Relaxed structures: P-6m2 WN(10-12) on I-4 ZnIn2Se4(100)

4 cells of WN(10-12) on 1 of ZnIn2Se4(100), with [1-210] along [010]; the film is strained by +1.1% and +0.3% in the plane and −0.6% along its normal. The learned potential PET-MAD placed the film on the substrate, for up to three pairs of terminations. DFT then relaxed up to 6 Å on each side of the interface, with the rest of the substrate held and the rest of the film rigid, and the same atoms of each slab alone.

The interface (16 In, 40 N, 32 Se, 40 W and 8 Zn atoms), relaxed in r2SCAN+rVV10:
136
Lattice="5.7044 0 0 0 11.5475 0 0 0 50.4" pbc="T T F"
Se 4.326 10.201 7.145
Se 1.536 7.035 7.193
In 0.022 8.534 8.509
Zn 2.514 6.176 9.103
In 3.219 11.057 9.193
Se 1.354 4.264 10.068
Se 4.468 1.53 10.19
Se 4.177 7.357 10.341
Se 1.326 9.952 10.439
Zn 0.011 0.024 11.726
In 2.836 2.9 11.709
In 5.69 5.774 11.713
Se 4.202 10.03 12.94
Se 1.624 7.292 13.061
Se 1.229 1.518 13.213
Se 4.354 4.256 13.335
In 2.852 0 14.563
Zn 2.852 5.774 14.563
In 0 8.661 14.563
Se 1.35 4.256 15.792
Se 4.476 1.518 15.913
Se 4.081 7.292 16.065
Se 1.502 10.03 16.187
Zn 0 0 17.416
In 2.852 2.887 17.416
In 0 5.774 17.416
Se 4.202 10.03 18.644
Se 1.624 7.292 18.766
Se 1.229 1.518 18.918
Se 4.354 4.256 19.039
In 2.852 0 20.268
Zn 2.852 5.774 20.268
In 0 8.661 20.268
Se 1.35 4.256 21.496
Se 4.476 1.518 21.618
Se 4.081 7.292 21.77
Se 1.502 10.03 21.891
Zn 0 0 23.12
In 2.852 2.887 23.12
In 0 5.774 23.12
Se 4.202 10.03 24.349
Se 1.624 7.292 24.47
Se 1.28 1.473 24.669
Se 4.364 4.232 24.75
Zn 2.882 5.776 25.936
In 0.031 8.722 25.911
In 2.92 11.52 26.081
Se 4.408 7.094 27.34
Se 4.44 1.663 27.387
Se 1.419 9.995 27.658
Se 1.599 5.036 27.912
In 2.32 7.583 28.94
In 3.15 3.412 29.197
Zn 5.065 1.124 29.613
Se 2.158 0.297 30.282
Se 5.022 6.075 30.391
W 3.531 1.981 31.642
W 0.765 1.91 31.72
W 0.945 7.551 31.695
W 3.429 7.556 31.723
N 2.163 3.442 32.523
N 5.018 3.384 32.52
N 2.175 9.214 32.49
N 5.017 9.221 32.489
W 2.182 11.312 32.727
W 5.025 5.508 32.838
W 2.172 5.509 32.887
W 5.02 11.275 32.893
N 0.76 1.163 33.644
N 3.586 1.16 33.689
N 0.727 6.906 33.683
N 3.62 6.901 33.699
W 0.729 9.133 34.035
W 3.596 3.34 34.102
W 0.739 3.352 34.106
W 3.606 9.129 34.053
N 5.024 10.542 34.916
N 2.163 10.559 34.931
N 2.169 4.765 34.972
N 5.024 4.753 34.955
W 2.156 1.135 35.305
W 5.04 1.146 35.31
W 2.169 6.948 35.319
W 5.029 6.921 35.319
N 0.744 2.562 36.103
N 3.595 2.585 36.123
N 0.739 8.372 36.096
N 3.602 8.371 36.103
W 0.727 4.807 36.58
W 3.609 4.813 36.569
W 0.754 10.565 36.557
W 3.589 10.591 36.554
N 2.17 0.484 37.376
N 5.022 0.484 37.376
N 2.17 6.258 37.376
N 5.022 6.258 37.376
W 2.168 2.662 37.79
W 5.021 2.662 37.79
W 2.168 8.435 37.79
W 5.021 8.435 37.79
N 0.744 4.117 38.598
N 3.597 4.117 38.598
N 0.744 9.89 38.598
N 3.597 9.89 38.598
W 0.744 0.551 39.015
W 3.596 0.551 39.015
W 0.744 6.325 39.015
W 3.596 6.325 39.015
N 2.171 1.99 39.879
N 5.023 1.99 39.879
N 2.171 7.763 39.879
N 5.023 7.763 39.879
W 2.171 4.117 40.212
W 5.024 4.117 40.212
W 2.171 9.891 40.212
W 5.024 9.891 40.212
N 0.746 5.559 40.969
N 3.598 5.559 40.969
N 0.746 11.333 40.969
N 3.598 11.333 40.969
W 0.745 2.035 41.559
W 3.597 2.035 41.559
W 0.745 7.809 41.559
W 3.597 7.809 41.559
N 2.171 3.444 42.18
N 5.024 3.444 42.18
N 2.171 9.218 42.18
N 5.024 9.218 42.18
W 2.169 5.561 42.596
W 5.021 5.561 42.596
W 2.169 11.335 42.596
W 5.021 11.335 42.596
N 0.744 0.921 43.32
N 3.596 0.921 43.32
N 0.744 6.695 43.32
N 3.596 6.695 43.32

The strained slab of P-6m2 WN(10-12) alone (40 N and 40 W atoms), relaxed in r2SCAN+rVV10:
80
Lattice="5.7044 0 0 0 11.5475 0 0 0 25.6" pbc="T T F"
W 0.726 1.907 7.052
W 3.578 1.907 7.052
W 0.726 7.681 7.052
W 3.578 7.681 7.052
N 2.152 3.49 7.689
N 5.005 3.49 7.688
N 2.152 9.264 7.688
N 5.005 9.264 7.689
W 2.153 5.53 8.073
W 5.005 5.53 8.073
W 2.153 11.303 8.073
W 5.005 11.303 8.073
N 0.726 1.125 8.902
N 3.578 1.125 8.902
N 0.726 6.899 8.902
N 3.579 6.899 8.902
W 0.726 3.407 9.288
W 3.579 3.406 9.288
W 0.726 9.18 9.288
W 3.578 9.18 9.288
N 2.153 4.82 10.172
N 5.005 4.82 10.172
N 2.152 10.594 10.171
N 5.005 10.594 10.172
W 2.152 1.198 10.551
W 5.004 1.198 10.551
W 2.152 6.972 10.551
W 5.004 6.971 10.552
N 0.726 2.661 11.34
N 3.578 2.661 11.34
N 0.726 8.435 11.34
N 3.578 8.435 11.34
W 0.726 4.862 11.801
W 3.579 4.862 11.801
W 0.727 10.635 11.801
W 3.579 10.635 11.801
N 2.152 0.526 12.614
N 5.005 0.526 12.614
N 2.152 6.299 12.614
N 5.005 6.299 12.614
W 2.151 2.703 13.028
W 5.003 2.703 13.028
W 2.151 8.477 13.028
W 5.003 8.477 13.028
N 0.727 4.158 13.835
N 3.579 4.158 13.835
N 0.727 9.931 13.835
N 3.579 9.931 13.835
W 0.727 0.592 14.252
W 3.579 0.592 14.252
W 0.727 6.366 14.252
W 3.579 6.366 14.252
N 2.154 2.031 15.117
N 5.006 2.031 15.117
N 2.154 7.805 15.117
N 5.006 7.805 15.117
W 2.154 4.158 15.449
W 5.006 4.158 15.449
W 2.154 9.932 15.449
W 5.006 9.932 15.449
N 0.729 5.6 16.206
N 3.581 5.6 16.206
N 0.729 11.374 16.206
N 3.581 11.374 16.206
W 0.727 2.076 16.797
W 3.579 2.076 16.797
W 0.727 7.85 16.797
W 3.579 7.85 16.797
N 2.154 3.486 17.418
N 5.006 3.486 17.418
N 2.154 9.259 17.418
N 5.006 9.259 17.418
W 2.152 5.602 17.834
W 5.004 5.602 17.834
W 2.152 11.376 17.834
W 5.004 11.376 17.834
N 0.727 0.963 18.557
N 3.579 0.963 18.557
N 0.727 6.736 18.557
N 3.579 6.736 18.557
